Relaxed structures from a DFT study of the aqueous cleavage of the Si-O bond of Si(OH)3-OSiH3 (a cluster model of SiO2) by water (helped by ethylenediamine); 3 further explicit waters

They can include metastable forms and fragments. Learned potentials proposed many of the starting structures.

The reactants' complex (2 C, 22 H, 2 N, 8 O and 2 Si atoms, singlet), relaxed in B3LYP-D4 in a continuum of water:
36
pbc="F F F"
O -0.631 3.026 -0.349
Si 0.054 1.586 -0.762
O -0.979 0.375 -0.902
O 1.189 1.237 0.395
O 0.83 1.914 -2.177
Si 1.945 1.383 -3.254
O -0.09 0.936 2.809
N -0.87 -1.359 1.164
C 0.015 -2.548 1.019
C 1.489 -2.231 1.205
N 2.013 -1.303 0.192
O -3.404 0.684 0.112
O -0.303 -1.569 -2.597
O -2.226 2.508 1.856
H -1.218 2.979 0.445
H -2.523 0.583 -0.359
H -0.856 -0.707 0.315
H 2.77 2.535 -3.694
H 2.825 0.358 -2.638
H 1.27 0.794 -4.437
H 0.427 1.113 3.609
H 0.505 1.138 2.046
H -1.846 -1.652 1.286
H -0.618 -0.78 1.985
H -0.287 -3.285 1.774
H -0.176 -2.978 0.024
H 1.649 -1.785 2.2
H 2.021 -3.199 1.194
H 1.525 0.27 0.332
H 1.84 -1.667 -0.748
H 3.029 -1.238 0.285
H -3.986 1.13 -0.521
H -0.502 -1.25 -3.488
H -0.572 -0.822 -1.991
H -1.554 1.971 2.33
H -2.753 1.853 1.34

The products' complex (2 C, 22 H, 2 N, 8 O and 2 Si atoms, singlet), relaxed in B3LYP-D4 in a continuum of water:
36
pbc="F F F"
O 2.044 1.037 1.318
Si 2.461 0.305 -0.1
O 4.089 0.081 -0.124
O 1.987 1.22 -1.36
O -0.501 1.818 -1.139
Si -1.415 2.382 -2.346
O 0.353 3.094 0.997
N -0.428 -1.779 -1.366
C -1.483 -2.162 -0.411
C -2.368 -1 0.006
N -1.624 0.121 0.644
O 1.844 -1.201 -0.174
O 0.2 -0.53 2.751
O 1.438 -2.907 1.917
H 1.457 1.843 1.257
H 4.65 0.834 0.113
H 0.999 1.48 -1.349
H -2.856 2.022 -2.173
H -0.998 1.839 -3.676
H -1.362 3.872 -2.461
H -0.342 3.081 1.671
H -0.066 2.698 0.174
H -0.108 -2.611 -1.866
H -0.798 -1.149 -2.083
H -1.004 -2.605 0.477
H -2.156 -2.927 -0.832
H -2.902 -0.584 -0.861
H -3.114 -1.364 0.725
H -2.284 0.758 1.102
H -0.963 -0.203 1.388
H 0.936 -1.343 -0.659
H -1.103 0.717 -0.071
H 0.556 -1.435 2.609
H 0.898 0.045 2.366
H 1.703 -2.342 1.15
H 2.263 -3.105 2.385

An intermediate (2 C, 22 H, 2 N, 8 O and 2 Si atoms, singlet), relaxed in B3LYP-D4 in a continuum of water:
36
pbc="F F F"
O 1.504 1.776 0.894
Si 1.748 0.882 -0.543
O 3.288 0.319 0.072
O 2.417 1.678 -1.878
O 0.115 1.444 -1.082
Si -0.421 2.134 -2.457
O 1.629 0.691 3.365
N -1.168 -1.549 -1.662
C -2.15 -1.825 -0.606
C -2.752 -0.555 -0.028
N -1.741 0.307 0.645
O 1.266 -0.716 -0.706
O -0.347 -1.111 2.633
O 1.36 -2.669 1.098
H 0.693 2.303 0.856
H 3.802 1.017 0.5
H 3.373 1.547 -1.947
H -1.907 2.192 -2.378
H -0.069 1.355 -3.675
H 0.073 3.525 -2.638
H 1.408 1.394 3.994
H 1.634 1.131 2.475
H -0.841 -2.432 -2.061
H -1.612 -1.044 -2.433
H -1.65 -2.395 0.193
H -2.994 -2.442 -0.963
H -3.231 0.047 -0.814
H -3.515 -0.818 0.718
H -2.2 1.095 1.114
H -1.207 -0.224 1.381
H 0.358 -0.891 -1.095
H -1.055 0.72 -0.036
H 0.225 -1.749 2.143
H 0.298 -0.461 2.997
H 1.432 -1.94 0.421
H 2.238 -2.733 1.501

An intermediate (2 C, 22 H, 2 N, 8 O and 2 Si atoms, singlet), relaxed in B3LYP-D4 in a continuum of water:
36
pbc="F F F"
O 0.475 2.069 1.892
Si 0.656 1.647 0.249
O 2.005 2.225 -0.607
O -0.396 0.613 -0.459
O -0.25 3.147 -0.222
Si -1.813 3.374 -0.587
O -0.541 0.738 -3.107
N 0.176 -1.846 -1.07
C -0.418 -2.853 -0.158
C 0.22 -2.866 1.221
N 0.071 -1.575 1.946
O 3.023 -1.337 -0.843
O -2.32 -0.258 1.094
O 1.708 0.261 0.836
H -0.014 2.898 1.984
H 1.791 3.058 -1.049
H -0.192 -1.969 -2.018
H -2.094 4.837 -0.609
H -2.738 2.765 0.412
H -2.201 2.844 -1.924
H -1.161 1.436 -3.362
H -0.522 0.766 -2.104
H 1.209 -1.923 -1.126
H -0.049 -0.799 -0.773
H -1.495 -2.646 -0.088
H -0.289 -3.851 -0.598
H 1.294 -3.091 1.159
H -0.264 -3.653 1.813
H -0.894 -1.187 1.862
H 0.283 -1.695 2.943
H 2.593 -0.669 -0.236
H 3.36 -0.82 -1.59
H -1.644 0.159 0.47
H -2.679 0.48 1.608
H 0.741 -0.835 1.563
H 2.369 0.557 1.478
